Relaxed point defects in ZrTi2O6 (P1)

Each is one defect in a periodic cell, named by the atoms that it adds and removes. Nearby atoms may have rearranged, and its site needn't be the most stable one. Unless it was free, the lattice is the bulk crystal's, which may come from another functional.

O in place of one Ti atom (O97Ti31Zr16, charge -4), loosely relaxed in r2SCAN:
144
Lattice="9.4365 -5.5436 0.0237 9.449 5.5445 0.0254 0.274 0.0124 14.9991" pbc="T T T"
Ti 11.806 2.671 0.044
Ti 11.807 -2.906 0.073
O 5.851 -1.729 0.814
O 10.578 -1.729 0.839
O 15.305 -1.709 0.836
O 10.582 3.819 0.833
O 6.19 1.114 0.914
O 10.903 1.078 0.924
O 10.973 -4.488 1
O 15.62 1.125 0.966
O 8.338 -3.223 1.534
O 13.065 -3.25 1.568
O 8.319 2.342 1.56
O 13.032 2.313 1.568
O 3.758 -0.455 1.738
O 8.45 -0.43 1.684
O 17.951 -0.399 1.717
O 13.189 -0.42 1.761
Ti 4.862 -2.1 2.436
Ti 9.559 -2.096 2.464
Ti 14.289 -2.096 2.465
Ti 2.518 0.704 2.529
Ti 7.213 0.729 2.487
Ti 11.923 0.744 2.5
Ti 16.709 0.744 2.476
Ti 9.547 3.457 2.454
O 1.282 -0.494 3.235
O 5.98 -0.469 3.235
O 10.692 -0.471 3.218
O 15.47 -0.48 3.198
O 6.082 -3.182 3.347
O 10.821 -3.173 3.345
O 6.112 2.375 3.327
O 10.798 2.351 3.369
O 8.216 -4.392 4.065
O 3.78 -1.755 4.09
O 8.508 -1.733 4.061
O 13.251 -1.738 4.073
O 8.207 1.14 4.053
O 12.917 1.15 4.082
O 3.531 1.165 4.059
O 8.517 3.81 4.079
Zr 0.181 -0.033 4.91
Zr 9.625 -0.008 4.936
Zr 14.377 -0.01 4.859
Ti 7.241 -2.805 4.997
Ti 11.939 -2.801 5.006
Zr 4.86 -0.053 4.96
Ti 7.209 2.727 4.982
Ti 11.952 2.71 5.025
O 10.988 -4.382 5.755
O 10.743 -1.651 5.849
O 15.499 -1.643 5.841
O 6.209 1.2 5.796
O 15.669 1.196 5.808
O 5.985 -1.685 5.875
O 10.974 1.162 5.857
O 10.731 3.843 5.892
O 8.331 -3.137 6.547
O 8.498 -0.462 6.548
O 13.323 -0.446 6.53
O 13.074 -3.111 6.583
O 3.803 -0.458 6.65
O 8.383 2.404 6.591
O 13.079 2.379 6.634
O 18.035 -0.467 6.667
Ti 4.818 -1.975 7.503
Ti 14.24 -1.939 7.54
Zr 16.698 0.766 7.542
Ti 9.564 3.541 7.529
Ti 9.539 -1.964 7.572
Zr 12 0.621 7.598
Zr 7.225 0.713 7.557
Zr 2.478 0.882 7.636
O 10.661 -3.152 8.187
O 6.083 -3.137 8.34
O 6.105 2.446 8.323
O 5.824 -0.463 8.384
O 1.085 -0.396 8.419
O 15.313 -0.387 8.393
O 10.418 -0.343 8.35
O 10.839 2.404 8.365
O 13.156 -1.401 8.916
O 3.703 -1.687 9.117
O 8.323 -1.65 9.081
O 3.761 1.051 9.129
O 8.424 3.881 9.104
O 8.277 -4.404 9.255
O 8.211 1.174 9.254
O 12.995 1.183 9.294
Ti 7.176 2.739 9.926
Ti 11.895 2.762 9.948
Ti 7.137 -2.813 9.972
Ti 14.198 -0.183 9.968
Ti 4.81 -0.06 10.028
Ti 9.567 -0.109 10.114
Ti 18.989 -0.012 10.097
O 10.465 -1.537 10.68
O 5.891 -1.686 10.78
O 15.269 -1.695 10.764
O 10.623 3.916 10.754
O 6.031 1.116 10.898
O 15.48 1.111 10.882
O 10.706 1.2 10.958
O 10.521 -4.404 11.122
O 12.945 -3.292 11.206
O 8.088 -3.159 11.604
O 3.741 -0.411 11.624
O 13.193 -0.376 11.645
O 8.095 2.389 11.588
O 12.799 2.395 11.617
O 8.433 -0.387 11.676
O 17.863 -0.439 11.656
O 12.111 -2.711 12.261
Zr 9.76 -2.276 12.362
Ti 16.604 0.732 12.396
Ti 2.482 0.836 12.377
Ti 7.205 0.767 12.41
Ti 11.945 0.762 12.431
Zr 14.197 -2.168 12.531
Zr 4.836 -2.136 12.498
Zr 9.631 3.358 12.48
O 1.393 -0.553 13.218
O 10.812 -0.541 13.249
O 6.027 -0.453 13.274
O 15.423 -0.487 13.251
O 6.154 -3.312 13.502
O 6.186 2.281 13.498
O 10.88 2.16 13.562
O 10.665 -3.575 13.816
O 3.687 1.237 13.919
O 8.235 -4.453 14.004
O 8.353 1.174 13.983
O 13.097 1.197 13.969
O 8.602 -1.706 14.148
O 3.816 -1.625 14.233
O 8.588 3.899 14.195
O 13.285 -1.621 14.341
Zr 9.801 -5.405 14.87
Ti 7.397 -2.869 14.941
Zr 9.739 0.029 14.913
Zr 5.005 0.083 14.978
Zr 14.464 0.083 14.99
Ti 7.381 2.711 14.982

O in place of one Ti atom (O97Ti31Zr16, charge -1, atomic moments summing to 0.9 μB), loosely relaxed in r2SCAN:
144
Lattice="9.4365 -5.5436 0.0237 9.449 5.5445 0.0254 0.274 0.0124 14.9991" pbc="T T T"
Ti 11.83 -2.847 0.036
Ti 7.106 2.701 0.048
Ti 11.83 2.698 0.045
Ti 7.015 -2.865 0.074
O 5.816 -1.704 0.835
O 10.568 -1.724 0.813
O 15.277 -1.715 0.815
O 10.581 3.819 0.844
O 10.991 -4.478 0.896
O 6.236 1.076 0.884
O 10.947 1.105 0.946
O 15.679 1.087 0.933
O 13.1 -3.266 1.485
O 8.349 -3.244 1.543
O 8.365 2.3 1.534
O 13.07 2.309 1.56
O 3.747 -0.438 1.724
O 8.479 -0.425 1.739
O 13.182 -0.438 1.742
O 17.94 -0.423 1.753
Ti 4.822 -2.087 2.482
Ti 9.57 -2.082 2.471
Ti 14.288 -2.104 2.471
Ti 2.5 0.722 2.497
Ti 7.208 0.711 2.518
Ti 11.937 0.726 2.527
Ti 16.72 0.748 2.532
Ti 9.59 3.429 2.472
O 1.286 -0.489 3.214
O 10.716 -0.486 3.245
O 15.474 -0.494 3.182
O 6.093 -3.189 3.343
O 10.831 -3.178 3.328
O 5.969 -0.476 3.253
O 6.138 2.378 3.301
O 10.812 2.334 3.396
O 3.53 1.168 4.024
O 8.229 -4.406 4.092
O 3.774 -1.764 4.109
O 13.264 -1.751 4.069
O 8.526 -1.744 4.088
O 8.213 1.131 4.079
O 12.942 1.148 4.086
O 8.54 3.802 4.084
Zr 0.217 -0.042 4.925
Zr 14.409 -0.002 4.855
Ti 7.234 -2.798 5.008
Ti 11.961 -2.824 5.015
Zr 4.821 -0.058 4.96
Zr 9.634 -0.02 4.962
Ti 7.24 2.735 4.965
Ti 11.963 2.652 5.071
O 11.022 -4.4 5.784
O 6.185 1.205 5.768
O 15.678 1.208 5.824
O 6.001 -1.664 5.902
O 10.755 -1.681 5.894
O 15.516 -1.641 5.855
O 11.008 1.113 5.894
O 10.736 3.807 5.903
O 13.343 -0.453 6.503
O 8.341 -3.138 6.574
O 13.091 -3.123 6.604
O 8.543 -0.453 6.619
O 8.374 2.384 6.591
O 3.819 -0.465 6.684
O 18.066 -0.482 6.678
O 13.099 2.362 6.662
Ti 4.805 -1.983 7.517
Ti 14.266 -1.919 7.506
Zr 7.165 0.711 7.473
Zr 16.718 0.739 7.545
Ti 9.595 3.504 7.512
Ti 9.571 -2.013 7.557
Zr 12.036 0.558 7.654
Zr 2.5 0.855 7.688
O 10.677 -3.188 8.235
O 6.1 2.427 8.328
O 6.11 -3.128 8.353
O 1.109 -0.464 8.439
O 5.837 -0.453 8.432
O 15.345 -0.397 8.431
O 10.832 2.348 8.38
O 10.479 -0.437 8.475
O 13.138 -1.289 8.84
O 3.689 -1.655 9.133
O 8.413 3.846 9.108
O 8.432 -1.667 9.185
O 3.726 1.12 9.245
O 8.235 1.136 9.226
O 8.276 -4.431 9.271
O 13.045 1.234 9.295
Ti 7.115 2.782 9.924
Ti 7.126 -2.799 9.957
Ti 4.807 -0.05 10.029
Ti 14.2 -0.109 9.978
Ti 9.411 -0.013 9.995
Ti 11.872 2.781 9.959
Ti 9.509 5.421 10.046
O 11.842 -2.448 10.51
O 5.896 -1.696 10.813
O 15.23 -1.709 10.769
O 10.551 3.787 10.83
O 10.741 -1.85 10.919
O 10.733 1.013 10.908
O 6.008 1.132 10.936
O 15.469 1.112 10.915
O 10.611 -4.608 11.036
O 8.097 2.339 11.519
O 8.096 -3.187 11.571
O 12.536 -3.019 11.568
O 3.72 -0.404 11.63
O 13.175 -0.398 11.639
O 12.776 2.379 11.611
O 8.498 -0.461 11.65
O 17.824 -0.472 11.682
Ti 2.382 0.659 12.387
Ti 7.222 0.741 12.41
Ti 11.913 0.732 12.438
Ti 16.619 0.745 12.39
Zr 4.822 -2.175 12.514
Zr 14.291 -2.172 12.572
Zr 9.516 3.298 12.574
Zr 9.439 -2.292 12.746
O 1.317 -0.547 13.296
O 10.731 -0.515 13.286
O 15.439 -0.485 13.267
O 6.034 -0.435 13.279
O 6.168 -3.311 13.54
O 6.249 2.277 13.5
O 10.884 -3.408 13.595
O 10.91 2.189 13.563
O 3.756 1.362 13.752
O 8.428 -4.209 13.889
O 8.439 1.293 13.889
O 13.117 1.243 13.955
O 3.807 -1.558 14.218
O 13.239 -1.557 14.225
O 8.527 3.99 14.249
O 8.471 -1.546 14.301
Zr 9.714 -5.395 14.973
Zr 14.439 0.118 14.996
Zr 4.958 0.167 14.953
Zr 9.736 0.155 14.984

O in place of one Ti atom (O97Ti31Zr16, charge -3, atomic moments summing to 0.9 μB), loosely relaxed in r2SCAN:
144
Lattice="9.4365 -5.5436 0.0237 9.449 5.5445 0.0254 0.274 0.0124 14.9991" pbc="T T T"
Ti 11.822 -2.897 0.057
Ti 11.806 2.68 0.052
O 5.848 -1.715 0.809
O 10.579 -1.735 0.825
O 15.299 -1.705 0.836
O 10.572 3.818 0.84
O 6.2 1.103 0.91
O 10.911 1.08 0.922
O 10.963 -4.481 0.976
O 15.632 1.129 0.957
O 13.078 -3.263 1.534
O 8.346 -3.229 1.527
O 8.319 2.335 1.561
O 13.042 2.31 1.563
O 3.751 -0.449 1.725
O 8.457 -0.431 1.68
O 17.932 -0.405 1.73
O 13.18 -0.428 1.76
Ti 4.86 -2.087 2.436
Ti 9.568 -2.092 2.457
Ti 14.292 -2.1 2.468
Ti 2.511 0.708 2.52
Ti 7.217 0.715 2.489
Ti 11.922 0.741 2.503
Ti 16.691 0.754 2.493
Ti 9.55 3.451 2.467
O 1.278 -0.493 3.228
O 5.975 -0.47 3.238
O 10.695 -0.477 3.217
O 15.456 -0.476 3.2
O 6.088 -3.174 3.337
O 10.823 -3.175 3.337
O 6.112 2.377 3.324
O 10.804 2.352 3.366
O 3.529 1.161 4.048
O 8.213 -4.393 4.069
O 3.778 -1.754 4.087
O 8.509 -1.739 4.058
O 13.249 -1.745 4.073
O 8.208 1.137 4.052
O 12.918 1.144 4.086
O 8.52 3.807 4.084
Zr 0.185 -0.03 4.91
Zr 9.618 -0.016 4.93
Zr 14.37 -0.022 4.878
Ti 7.24 -2.804 4.994
Ti 11.94 -2.811 5.007
Zr 4.855 -0.047 4.962
Ti 7.205 2.724 4.984
Ti 11.953 2.704 5.014
O 10.989 -4.385 5.764
O 15.496 -1.648 5.843
O 6.21 1.195 5.795
O 10.962 1.162 5.85
O 15.667 1.195 5.807
O 5.978 -1.69 5.876
O 10.742 -1.661 5.855
O 10.728 3.837 5.891
O 8.5 -0.467 6.548
O 8.33 -3.142 6.551
O 13.07 -3.116 6.588
O 13.31 -0.457 6.553
O 8.381 2.4 6.596
O 13.075 2.378 6.628
O 3.807 -0.461 6.657
O 18.044 -0.468 6.671
Ti 4.803 -1.979 7.49
Zr 7.231 0.706 7.547
Zr 16.698 0.757 7.536
Ti 9.576 3.536 7.511
Ti 9.539 -1.972 7.567
Ti 14.228 -1.944 7.563
Zr 11.976 0.636 7.587
Zr 2.482 0.887 7.647
O 10.663 -3.15 8.21
O 6.083 -3.139 8.341
O 6.107 2.436 8.321
O 5.825 -0.465 8.391
O 1.096 -0.403 8.432
O 10.422 -0.353 8.363
O 15.306 -0.385 8.387
O 10.833 2.405 8.367
O 13.174 -1.444 8.963
O 3.7 -1.688 9.12
O 8.326 -1.648 9.086
O 8.429 3.888 9.108
O 3.756 1.061 9.155
O 8.279 -4.404 9.258
O 8.217 1.171 9.251
O 12.988 1.18 9.284
Ti 7.176 2.743 9.895
Ti 7.121 -2.805 9.958
Ti 14.202 -0.151 9.962
Ti 4.823 -0.079 10.007
Ti 11.885 2.771 9.953
Ti 9.563 -0.11 10.109
Ti 18.98 -0.034 10.083
O 10.457 -1.546 10.712
O 5.882 -1.695 10.793
O 15.293 -1.676 10.763
O 10.607 3.897 10.789
O 6.018 1.097 10.895
O 15.485 1.109 10.888
O 10.701 1.19 10.959
O 10.568 -4.441 11.117
O 12.995 -3.333 11.267
O 8.09 -3.163 11.595
O 3.713 -0.412 11.621
O 13.226 -0.328 11.647
O 8.057 2.381 11.577
O 12.798 2.407 11.609
O 8.42 -0.394 11.673
O 17.871 -0.442 11.668
O 12.217 -2.575 12.074
Zr 9.715 -2.264 12.391
Ti 2.399 0.655 12.409
Ti 7.187 0.755 12.405
Ti 11.947 0.777 12.432
Ti 16.63 0.754 12.39
Zr 4.844 -2.162 12.523
Zr 14.305 -2.093 12.548
Zr 9.574 3.299 12.491
O 10.821 -0.534 13.246
O 1.357 -0.595 13.265
O 6.008 -0.454 13.275
O 15.449 -0.47 13.278
O 6.174 -3.309 13.509
O 6.175 2.264 13.521
O 10.889 2.167 13.562
O 10.738 -3.536 13.724
O 3.653 1.246 13.87
O 8.279 -4.418 13.985
O 8.371 1.198 13.955
O 13.115 1.225 13.962
O 8.592 -1.679 14.155
O 3.804 -1.602 14.228
O 8.572 3.907 14.208
O 13.279 -1.603 14.309
Zr 9.754 -5.404 14.932
Zr 9.745 0.045 14.909
Ti 7.394 -2.843 14.968
Zr 4.981 0.127 14.966
Zr 14.449 0.107 15.017
Ti 7.384 2.703 15.012

O in place of one Ti atom (O97Ti31Zr16, charge +1, atomic moments summing to 0.9 μB), loosely relaxed in r2SCAN:
144
Lattice="9.4365 -5.5436 0.0237 9.449 5.5445 0.0254 0.274 0.0124 14.9991" pbc="T T T"
Ti 11.832 -2.851 0.045
Ti 11.868 2.683 0.037
Ti 7.089 -2.87 0.05
Ti 7.118 2.682 0.052
O 5.865 -1.708 0.824
O 10.575 -1.725 0.827
O 10.594 3.818 0.838
O 10.969 -4.458 0.927
O 15.299 -1.723 0.855
O 6.221 1.08 0.925
O 10.937 1.092 0.924
O 15.683 1.094 0.956
O 8.343 -3.247 1.564
O 13.056 -3.222 1.569
O 8.346 2.305 1.557
O 13.072 2.3 1.556
O 3.767 -0.435 1.696
O 8.467 -0.44 1.709
O 13.189 -0.439 1.759
O 17.93 -0.439 1.765
Ti 9.572 3.465 2.438
Ti 4.847 -2.095 2.464
Ti 9.553 -2.095 2.465
Ti 14.277 -2.096 2.489
Ti 2.533 0.711 2.479
Ti 7.206 0.695 2.489
Ti 11.924 0.724 2.496
Ti 16.685 0.725 2.544
O 1.281 -0.468 3.224
O 5.978 -0.483 3.246
O 10.7 -0.482 3.227
O 15.429 -0.473 3.258
O 6.126 2.37 3.331
O 6.071 -3.193 3.358
O 10.806 -3.176 3.371
O 10.81 2.372 3.354
O 8.192 -4.401 4.107
O 8.495 -1.754 4.088
O 3.771 -1.744 4.071
O 13.244 -1.748 4.125
O 8.206 1.139 4.083
O 3.494 1.154 4.064
O 12.894 1.163 4.088
O 8.529 3.811 4.094
Zr 4.848 -0.056 4.943
Zr 9.618 -0.064 4.931
Zr 0.2 -0.006 4.926
Zr 14.303 0.011 4.898
Ti 7.303 2.677 4.898
Ti 7.22 -2.832 5.018
Ti 11.913 -2.841 4.988
Ti 11.901 2.735 4.97
O 10.983 -4.371 5.843
O 6.169 1.215 5.797
O 10.923 1.189 5.813
O 5.991 -1.679 5.899
O 10.719 -1.681 5.883
O 15.501 -1.645 5.882
O 15.632 1.172 5.86
O 10.711 3.855 5.898
O 8.299 -3.166 6.617
O 13.082 -3.138 6.644
O 8.531 -0.468 6.614
O 8.352 2.403 6.585
O 13.071 2.386 6.611
O 3.822 -0.469 6.663
O 13.286 -0.508 6.658
O 18.008 -0.455 6.673
Ti 14.417 -2.024 7.302
Ti 4.806 -1.991 7.501
Ti 9.532 -2.013 7.507
Zr 7.167 0.712 7.488
Zr 11.957 0.755 7.528
Ti 9.532 3.559 7.504
Zr 16.592 0.653 7.601
Zr 2.524 0.796 7.678
O 10.667 -3.187 8.251
O 6.089 2.42 8.346
O 6.08 -3.162 8.377
O 5.831 -0.461 8.415
O 1.062 -0.414 8.432
O 10.506 -0.412 8.406
O 10.797 2.412 8.376
O 15.072 -0.465 8.473
O 3.683 -1.675 9.102
O 8.352 3.908 9.087
O 8.461 -1.631 9.162
O 8.265 1.191 9.206
O 8.207 -4.425 9.276
O 3.707 1.103 9.259
O 12.976 1.143 9.278
O 12.62 -1.566 9.356
Ti 7.183 -2.753 9.925
Ti 7.123 2.803 9.948
O 11.785 -2.289 9.991
Ti 4.83 -0.041 10.048
Ti 9.48 0.082 9.974
Ti 11.869 2.79 9.961
Ti 18.971 -0.029 10.087
Ti 14.275 0.086 10.162
O 10.907 -1.562 10.72
O 15.253 -1.63 10.749
O 5.932 -1.667 10.774
O 10.592 3.897 10.793
O 6.07 1.131 10.903
O 10.7 1.173 10.928
O 15.418 1.214 11.013
O 10.596 -4.443 11.057
O 8.099 -3.167 11.576
O 3.75 -0.483 11.618
O 8.565 -0.422 11.586
O 8.074 2.393 11.562
O 12.803 2.365 11.587
O 13.198 -0.395 11.67
O 17.864 -0.431 11.672
O 12.92 -3.321 11.86
Ti 2.444 0.652 12.336
Ti 7.262 0.72 12.402
Zr 4.895 -2.224 12.469
Ti 11.916 0.776 12.458
Ti 16.717 0.761 12.506
Zr 9.585 3.339 12.533
Zr 9.59 -2.272 12.573
Zr 14.39 -2.149 12.565
O 6.099 -0.507 13.234
O 10.775 -0.532 13.219
O 1.33 -0.554 13.284
O 15.522 -0.469 13.311
O 10.893 -3.39 13.586
O 6.203 -3.331 13.568
O 6.201 2.162 13.557
O 10.915 2.169 13.555
O 8.423 -4.324 13.943
O 3.657 1.186 13.896
O 8.414 1.202 13.925
O 13.116 1.199 13.962
O 8.578 -1.654 14.202
O 3.863 -1.638 14.194
O 8.554 3.913 14.233
O 13.296 -1.618 14.253
Zr 5.059 0.068 14.922
Zr 9.771 -5.462 14.977
Zr 9.756 0.073 14.951
Zr 14.469 0.097 15.011

Zr in place of one O atom (O95Ti32Zr17, charge +2), loosely relaxed in r2SCAN:
144
Lattice="9.4365 -5.5436 0.0237 9.449 5.5445 0.0254 0.274 0.0124 14.9991" pbc="T T T"
Zr 9.326 -5.42 0.056
Ti 7.032 -2.869 0.074
Zr 9.453 0.095 0.069
Ti 11.851 2.771 0.096
Ti 11.885 -2.978 0.163
Ti 7.162 2.629 0.154
O 10.581 -1.753 0.805
O 5.817 -1.721 0.829
O 10.904 -4.458 0.939
O 15.299 -1.767 0.871
O 15.669 1.038 0.886
O 10.965 1.123 0.911
O 10.563 3.858 0.869
O 6.29 1.03 1.004
O 8.358 -3.334 1.506
O 13.112 -3.295 1.567
O 8.408 2.22 1.578
O 13.065 2.312 1.593
O 13.169 -0.481 1.705
O 3.76 -0.437 1.717
O 8.506 -0.503 1.811
O 17.862 -0.496 1.823
Ti 9.573 -2.155 2.441
Ti 4.814 -2.093 2.462
Ti 14.339 -2.12 2.537
Ti 2.508 0.675 2.515
Ti 11.95 0.708 2.497
Ti 16.624 0.713 2.548
Ti 9.59 3.429 2.5
Ti 7.252 0.661 2.573
O 1.268 -0.521 3.225
O 10.745 -0.519 3.221
O 6.097 -3.211 3.312
O 6.013 -0.538 3.263
O 15.391 -0.515 3.256
O 10.828 -3.219 3.361
O 6.112 2.312 3.395
O 10.828 2.33 3.373
O 8.181 -4.425 4.069
O 3.788 -1.762 4.087
O 8.53 -1.801 4.088
O 13.232 -1.788 4.105
O 3.483 1.111 4.076
O 8.218 1.118 4.142
O 12.929 1.119 4.089
O 8.525 3.757 4.123
Zr 9.646 -0.085 4.9
Zr 4.924 -0.033 4.916
Zr 9.599 5.496 4.914
Ti 11.938 -2.857 5
Ti 7.195 -2.834 4.955
Zr 14.305 -0.068 4.971
Ti 7.241 2.696 5.042
Ti 11.959 2.687 4.99
O 10.935 -4.401 5.816
O 10.932 1.161 5.828
O 15.649 1.164 5.808
O 6.017 -1.695 5.896
O 10.731 -1.717 5.91
O 15.443 -1.707 5.934
O 6.234 1.154 5.865
O 10.76 3.857 5.913
O 8.336 -3.193 6.576
O 13.068 -3.214 6.622
O 13.226 -0.551 6.633
O 3.85 -0.534 6.576
O 8.583 -0.509 6.618
O 18.004 -0.519 6.632
O 8.356 2.349 6.645
O 13.082 2.339 6.609
Ti 4.795 -2.023 7.472
Ti 9.506 -2.039 7.465
Ti 14.235 -2.036 7.533
Zr 2.496 0.61 7.485
Zr 16.657 0.669 7.536
Ti 9.577 3.519 7.457
Zr 7.24 0.642 7.575
Zr 11.911 0.667 7.559
O 6.065 -3.158 8.319
O 10.723 -3.231 8.313
O 1.059 -0.46 8.395
O 5.759 -0.414 8.421
O 15.164 -0.395 8.357
O 6.103 2.379 8.363
O 10.785 2.374 8.354
O 10.508 -0.466 8.479
O 3.622 -1.613 9.034
O 13.098 -1.67 9.141
O 8.364 -1.624 9.069
O 8.408 3.902 9.075
O 8.251 -4.409 9.216
O 3.554 1.15 9.218
O 12.963 1.181 9.246
O 8.268 1.133 9.341
Ti 11.849 -2.93 9.796
Ti 7.108 -2.743 9.857
Ti 7.206 2.78 9.862
Ti 11.845 2.831 9.904
Ti 14.239 0.013 9.998
Ti 18.967 -0.035 10.046
Ti 9.557 -0.069 10.072
Ti 4.842 -0.003 10.077
O 15.388 -1.563 10.62
O 5.875 -1.611 10.738
O 10.796 -4.482 10.846
O 10.546 3.867 10.802
O 10.633 -1.751 10.871
O 10.689 1.136 10.932
O 15.434 1.188 10.901
O 5.945 1.207 11.008
O 8.074 -3.151 11.458
O 12.818 2.492 11.528
O 3.749 -0.369 11.613
O 13.258 -0.25 11.636
O 8.448 -0.419 11.671
O 17.901 -0.347 11.655
O 7.828 2.552 11.735
Zr 12.084 -1.745 12.403
Ti 2.449 0.692 12.42
Ti 16.669 0.859 12.379
Zr 14.952 -2.18 12.479
Zr 4.872 -2.139 12.503
Ti 7.248 0.747 12.493
Ti 11.925 1.068 12.493
Zr 9.507 3.453 12.568
Zr 9.285 -2.191 12.672
O 6.068 -0.508 13.247
O 1.186 -0.391 13.3
O 10.727 -0.385 13.292
O 15.625 -0.442 13.302
O 10.965 -3.181 13.427
O 6.23 -3.281 13.491
O 10.976 2.417 13.537
O 8.5 -4.113 13.836
O 6.15 1.981 13.763
O 8.504 1.296 13.92
O 3.581 1.156 13.958
O 13.154 1.245 13.98
O 13.382 -1.736 14.078
O 3.85 -1.577 14.208
O 8.436 -1.496 14.344
O 8.495 3.978 14.299
Zr 5.059 0.15 14.941
Zr 14.44 0.015 14.989

Zr in place of one O atom (O95Ti32Zr17, charge +4), loosely relaxed in r2SCAN:
144
Lattice="9.4365 -5.5436 0.0237 9.449 5.5445 0.0254 0.274 0.0124 14.9991" pbc="T T T"
Zr 9.311 -5.442 0.067
Ti 7.054 -2.965 0.098
Zr 9.452 -0.018 0.08
Ti 11.923 -3.076 0.225
Ti 7.159 2.623 0.167
Ti 11.787 2.823 0.167
O 5.848 -1.783 0.827
O 10.652 -1.744 0.772
O 15.316 -1.774 0.868
O 15.694 0.968 0.929
O 10.926 1.154 0.886
O 10.554 3.904 0.886
O 10.88 -4.478 0.992
O 6.286 1.011 1.011
O 8.361 -3.342 1.502
O 8.368 2.25 1.611
O 13.06 2.289 1.552
O 13.091 -3.305 1.671
O 3.758 -0.482 1.689
O 13.194 -0.473 1.654
O 8.497 -0.52 1.791
O 17.874 -0.502 1.843
Ti 11.972 0.69 2.446
Ti 4.819 -2.128 2.485
Ti 9.608 -2.144 2.462
Ti 2.533 0.631 2.532
Ti 14.321 -2.092 2.559
Ti 7.24 0.668 2.587
Ti 16.631 0.689 2.575
Ti 9.537 3.43 2.566
O 6.009 -0.555 3.249
O 10.74 -0.531 3.198
O 6.096 -3.233 3.343
O 1.276 -0.536 3.255
O 15.398 -0.526 3.282
O 10.801 -3.24 3.417
O 6.096 2.298 3.405
O 10.81 2.327 3.373
O 12.915 1.13 4.046
O 8.19 -4.405 4.098
O 3.791 -1.754 4.071
O 8.549 -1.788 4.09
O 13.231 -1.764 4.116
O 3.462 1.108 4.102
O 8.22 1.129 4.148
O 8.519 3.789 4.147
Zr 9.661 -0.061 4.896
Zr 0.212 0.026 4.912
Zr 4.933 -0.007 4.908
Ti 11.949 -2.854 5.019
Ti 7.231 -2.836 4.961
Zr 14.309 0.003 4.97
Ti 7.216 2.718 5.032
Ti 11.925 2.71 4.964
O 10.938 1.19 5.829
O 15.671 1.198 5.847
O 10.955 -4.352 5.911
O 6.027 -1.665 5.891
O 10.756 -1.68 5.94
O 15.446 -1.666 5.932
O 6.236 1.185 5.87
O 10.739 3.878 5.9
O 13.098 -3.178 6.637
O 8.367 -3.148 6.617
O 3.844 -0.485 6.556
O 13.237 -0.499 6.619
O 18.014 -0.452 6.634
O 13.091 2.375 6.578
O 8.628 -0.467 6.653
O 8.348 2.402 6.653
Ti 4.82 -1.981 7.391
Ti 9.538 3.598 7.429
Ti 9.57 -2.009 7.47
Ti 14.26 -1.986 7.501
Zr 2.569 0.687 7.591
Zr 7.258 0.696 7.571
Zr 11.918 0.706 7.555
Zr 16.669 0.715 7.576
O 6.067 -3.095 8.321
O 10.777 2.452 8.337
O 10.816 -3.104 8.424
O 1.051 -0.363 8.422
O 5.757 -0.329 8.407
O 15.154 -0.337 8.371
O 6.109 2.44 8.373
O 10.533 -0.405 8.552
O 3.592 -1.426 8.968
O 8.406 -1.571 9.133
O 13.083 -1.572 9.087
O 8.386 3.992 9.072
O 12.957 1.329 9.206
O 8.237 -4.316 9.289
O 3.549 1.263 9.319
O 8.252 1.18 9.374
Ti 7.116 -2.696 9.84
Ti 11.851 2.997 9.77
Ti 7.195 2.869 9.861
Ti 9.55 -5.494 10.048
Ti 11.873 -2.722 9.962
Ti 14.148 0.021 9.964
Ti 9.49 -0.056 10.072
Ti 4.831 0.05 10.056
O 5.837 -1.551 10.658
O 15.313 -1.569 10.658
O 10.582 3.97 10.793
O 15.302 1.15 10.942
O 10.708 -4.333 10.979
O 10.529 1.282 11.039
O 10.656 -1.675 11.058
O 5.928 1.232 11.085
O 12.896 -0.166 11.398
O 12.895 2.633 11.455
O 7.733 -3.091 11.606
O 3.752 -0.312 11.641
O 17.884 -0.347 11.644
O 12.916 -2.98 11.675
O 8.48 -0.476 11.694
O 7.824 2.544 11.747
Ti 11.904 1.383 12.262
Ti 16.527 0.719 12.364
Zr 5.377 3.025 12.359
Zr 5.069 -2.16 12.468
Ti 2.485 0.731 12.479
Ti 7.359 0.718 12.514
Zr 9.499 3.479 12.522
Zr 9.292 -2.371 12.622
Zr 12.114 -1.334 12.831
O 15.538 -0.685 13.198
O 6.171 -0.614 13.25
O 1.23 -0.361 13.3
O 11.053 -3.095 13.484
O 11.026 2.462 13.512
O 15.395 1.913 13.655
O 8.431 -4.2 13.811
O 12.759 0.519 13.804
O 6.199 1.87 13.776
O 8.588 1.234 13.907
O 3.904 -1.761 14.147
O 3.575 1.015 14.062
O 13.501 -1.965 14.192
O 8.484 -1.624 14.306
O 8.522 3.95 14.287
Zr 5.127 0.028 14.943
Zr 14.496 -0.033 14.886
